Relaxed structures from a DFT study of the reaction OMe* + H* → MeOH (ligand's removal by adsorbed hydrogen; following MeOH → OMe* + H*) on bare Ru(0001)

They can include metastable forms and reference structures, such as a clean host or a free molecule. Learned potentials proposed many of the starting structures, and made any amorphous part.

A slab (CH4ORu64), relaxed in r2SCAN+rVV10 with the first 32 atoms held:
70
Lattice="10.788 0 0 -5.394 9.3427 0 0 0 22.5" pbc="T T F"
Ru 0 1.557 6
Ru 2.697 1.557 6
Ru 5.394 1.557 6
Ru 8.091 1.557 6
Ru -1.348 3.893 6
Ru 1.349 3.893 6
Ru 4.046 3.893 6
Ru 6.743 3.893 6
Ru -2.697 6.229 6
Ru 0 6.229 6
Ru 2.697 6.229 6
Ru 5.394 6.229 6
Ru -4.045 8.564 6
Ru -1.348 8.564 6
Ru 1.349 8.564 6
Ru 4.046 8.564 6
Ru 1.349 0.779 8.126
Ru 4.045 0.779 8.126
Ru 6.743 0.779 8.126
Ru 9.44 0.779 8.126
Ru 0 3.114 8.126
Ru 2.697 3.114 8.126
Ru 5.394 3.114 8.126
Ru 8.091 3.114 8.126
Ru -1.348 5.45 8.126
Ru 1.349 5.45 8.126
Ru 4.046 5.45 8.126
Ru 6.743 5.45 8.126
Ru -2.697 7.786 8.126
Ru 0 7.786 8.126
Ru 2.697 7.786 8.126
Ru 5.394 7.786 8.126
Ru 5.391 1.559 10.25
Ru -1.358 3.89 10.237
Ru 1.352 3.89 10.239
Ru -0.002 6.236 10.238
Ru 1.346 8.562 10.249
Ru -0.001 1.551 10.26
Ru 2.692 1.558 10.256
Ru 8.091 1.56 10.251
Ru 4.04 3.894 10.25
Ru 6.743 3.895 10.251
Ru -2.706 6.236 10.261
Ru 2.702 6.234 10.264
Ru 5.392 6.225 10.253
Ru -4.043 8.568 10.258
Ru -1.352 8.563 10.255
Ru 4.04 8.568 10.252
Ru 1.348 0.775 12.304
Ru 4.048 0.783 12.304
Ru 6.738 0.777 12.3
Ru 9.429 0.77 12.298
Ru -0.004 3.14 12.313
Ru 2.731 3.081 12.301
Ru 5.388 3.118 12.301
Ru 8.054 3.096 12.297
Ru -1.331 5.441 12.312
Ru 4.073 5.444 12.326
Ru 6.724 5.451 12.299
Ru -2.704 7.793 12.305
Ru -0.013 7.834 12.299
Ru 2.704 7.818 12.327
Ru 5.403 7.793 12.304
Ru 1.31 5.433 12.354
H 2.667 6.215 13.362
O -0.032 4.652 13.844
C -0.001 4.666 15.27
H 0.899 4.149 15.609
H -0.89 4.157 15.647
H 0.011 5.702 15.614

A slab (CH4ORu64), relaxed in r2SCAN+rVV10 with the first 32 atoms held:
70
Lattice="10.788 0 0 -5.394 9.3427 0 0 0 22.5" pbc="T T F"
Ru 0 1.557 6
Ru 2.697 1.557 6
Ru 5.394 1.557 6
Ru 8.091 1.557 6
Ru -1.348 3.893 6
Ru 1.349 3.893 6
Ru 4.046 3.893 6
Ru 6.743 3.893 6
Ru -2.697 6.229 6
Ru 0 6.229 6
Ru 2.697 6.229 6
Ru 5.394 6.229 6
Ru -4.045 8.564 6
Ru -1.348 8.564 6
Ru 1.349 8.564 6
Ru 4.046 8.564 6
Ru 1.349 0.779 8.126
Ru 4.045 0.779 8.126
Ru 6.743 0.779 8.126
Ru 9.44 0.779 8.126
Ru 0 3.114 8.126
Ru 2.697 3.114 8.126
Ru 5.394 3.114 8.126
Ru 8.091 3.114 8.126
Ru -1.348 5.45 8.126
Ru 1.349 5.45 8.126
Ru 4.046 5.45 8.126
Ru 6.743 5.45 8.126
Ru -2.697 7.786 8.126
Ru 0 7.786 8.126
Ru 2.697 7.786 8.126
Ru 5.394 7.786 8.126
Ru 1.347 3.888 10.209
Ru -2.702 6.232 10.248
Ru 5.395 6.233 10.248
Ru -1.353 8.567 10.249
Ru 4.046 8.567 10.25
Ru -0.011 1.562 10.263
Ru 2.705 1.562 10.263
Ru 5.394 1.558 10.25
Ru 8.087 1.558 10.25
Ru -1.351 3.885 10.259
Ru 4.043 3.885 10.258
Ru 6.74 3.894 10.253
Ru 0.005 6.236 10.266
Ru 2.687 6.236 10.266
Ru -4.048 8.558 10.253
Ru 1.346 8.568 10.254
Ru 1.346 0.738 12.292
Ru 4.048 0.781 12.301
Ru 6.739 0.793 12.307
Ru 9.431 0.782 12.301
Ru -0.012 3.11 12.332
Ru 2.702 3.112 12.333
Ru 5.389 3.116 12.3
Ru 8.087 3.115 12.301
Ru 6.738 5.447 12.301
Ru -1.401 5.468 12.293
Ru 4.091 5.469 12.292
Ru -2.694 7.785 12.302
Ru -0.02 7.803 12.321
Ru 2.709 7.803 12.321
Ru 5.384 7.785 12.301
Ru 1.346 5.443 12.356
H 1.347 6.977 13.393
O 1.342 3.858 13.803
C 1.343 3.874 15.233
H 1.309 2.846 15.596
H 0.465 4.424 15.576
H 2.254 4.367 15.576

A slab (CH4ORu64), relaxed in r2SCAN+rVV10 with the first 32 atoms held:
70
Lattice="10.788 0 0 -5.394 9.3427 0 0 0 22.5" pbc="T T F"
Ru 0 1.557 6
Ru 2.697 1.557 6
Ru 5.394 1.557 6
Ru 8.091 1.557 6
Ru -1.348 3.893 6
Ru 1.348 3.893 6
Ru 4.045 3.893 6
Ru 6.743 3.893 6
Ru -2.697 6.228 6
Ru 0 6.228 6
Ru 2.697 6.228 6
Ru 5.394 6.228 6
Ru -4.045 8.564 6
Ru -1.348 8.564 6
Ru 1.348 8.564 6
Ru 4.045 8.564 6
Ru 1.348 0.779 8.126
Ru 4.045 0.779 8.126
Ru 6.743 0.779 8.126
Ru 9.44 0.779 8.126
Ru 0 3.114 8.126
Ru 2.697 3.114 8.126
Ru 5.394 3.114 8.126
Ru 8.091 3.114 8.126
Ru -1.348 5.45 8.126
Ru 1.348 5.45 8.126
Ru 4.045 5.45 8.126
Ru 6.743 5.45 8.126
Ru -2.697 7.786 8.126
Ru 0 7.786 8.126
Ru 2.697 7.786 8.126
Ru 5.394 7.786 8.126
Ru -1.35 3.893 10.213
Ru 5.387 6.233 10.248
Ru -1.355 8.57 10.246
Ru 4.047 8.563 10.242
Ru 0.006 1.563 10.264
Ru 2.697 1.558 10.256
Ru 5.389 1.557 10.25
Ru 8.08 1.563 10.259
Ru 1.349 3.879 10.254
Ru 4.043 3.895 10.254
Ru 6.739 3.885 10.259
Ru -2.693 6.237 10.257
Ru -0.01 6.236 10.265
Ru 2.697 6.233 10.255
Ru -4.048 8.564 10.258
Ru 1.346 8.565 10.26
Ru 9.433 0.739 12.29
Ru 1.348 0.781 12.304
Ru 4.044 0.781 12.308
Ru 6.736 0.794 12.303
Ru 0.002 3.115 12.331
Ru 2.696 3.116 12.303
Ru 5.392 3.113 12.301
Ru 8.079 3.109 12.333
Ru -1.361 5.45 12.323
Ru 4.053 5.441 12.303
Ru 1.383 5.458 12.309
Ru 6.702 5.475 12.289
Ru -2.698 7.785 12.302
Ru -0.018 7.802 12.323
Ru 2.706 7.798 12.324
Ru 5.394 7.786 12.301
H 1.355 7.006 13.39
O -1.359 3.892 13.797
C -1.359 3.892 15.228
H -1.363 2.859 15.579
H -2.252 4.413 15.578
H -0.462 4.406 15.578

A slab (CH4ORu64), relaxed in r2SCAN+rVV10 with the first 32 atoms held:
70
Lattice="10.788 0 0 -5.394 9.3427 0 0 0 22.5" pbc="T T F"
Ru 0 1.557 6
Ru 2.697 1.557 6
Ru 5.394 1.557 6
Ru 8.091 1.557 6
Ru -1.348 3.893 6
Ru 1.349 3.893 6
Ru 4.046 3.893 6
Ru 6.743 3.893 6
Ru -2.697 6.229 6
Ru 0 6.229 6
Ru 2.697 6.229 6
Ru 5.394 6.229 6
Ru -4.045 8.564 6
Ru -1.348 8.564 6
Ru 1.349 8.564 6
Ru 4.046 8.564 6
Ru 1.349 0.779 8.126
Ru 4.045 0.779 8.126
Ru 6.743 0.779 8.126
Ru 9.44 0.779 8.126
Ru 0 3.114 8.126
Ru 2.697 3.114 8.126
Ru 5.394 3.114 8.126
Ru 8.091 3.114 8.126
Ru -1.348 5.45 8.126
Ru 1.349 5.45 8.126
Ru 4.046 5.45 8.126
Ru 6.743 5.45 8.126
Ru -2.697 7.786 8.126
Ru 0 7.786 8.126
Ru 2.697 7.786 8.126
Ru 5.394 7.786 8.126
Ru 1.346 3.888 10.209
Ru -2.702 6.233 10.248
Ru 5.395 6.233 10.248
Ru -1.353 8.567 10.249
Ru 4.046 8.568 10.25
Ru -0.012 1.562 10.262
Ru 2.705 1.561 10.263
Ru 5.394 1.558 10.25
Ru 8.087 1.558 10.25
Ru -1.351 3.885 10.259
Ru 4.043 3.885 10.259
Ru 6.74 3.895 10.254
Ru 0.005 6.235 10.266
Ru 2.687 6.236 10.266
Ru -4.048 8.558 10.253
Ru 1.346 8.568 10.254
Ru 1.346 0.738 12.292
Ru 4.048 0.781 12.301
Ru 6.738 0.793 12.307
Ru 9.43 0.783 12.301
Ru -0.011 3.11 12.331
Ru 2.701 3.111 12.332
Ru 5.392 3.115 12.3
Ru 8.085 3.114 12.301
Ru 6.738 5.448 12.301
Ru -1.401 5.469 12.292
Ru 4.09 5.469 12.292
Ru -2.693 7.785 12.302
Ru -0.021 7.803 12.321
Ru 2.709 7.803 12.321
Ru 5.385 7.784 12.302
Ru 1.346 5.443 12.357
H 1.347 6.975 13.393
O 1.344 3.856 13.804
C 1.344 3.869 15.234
H 1.345 2.84 15.595
H 0.449 4.389 15.579
H 2.24 4.39 15.578
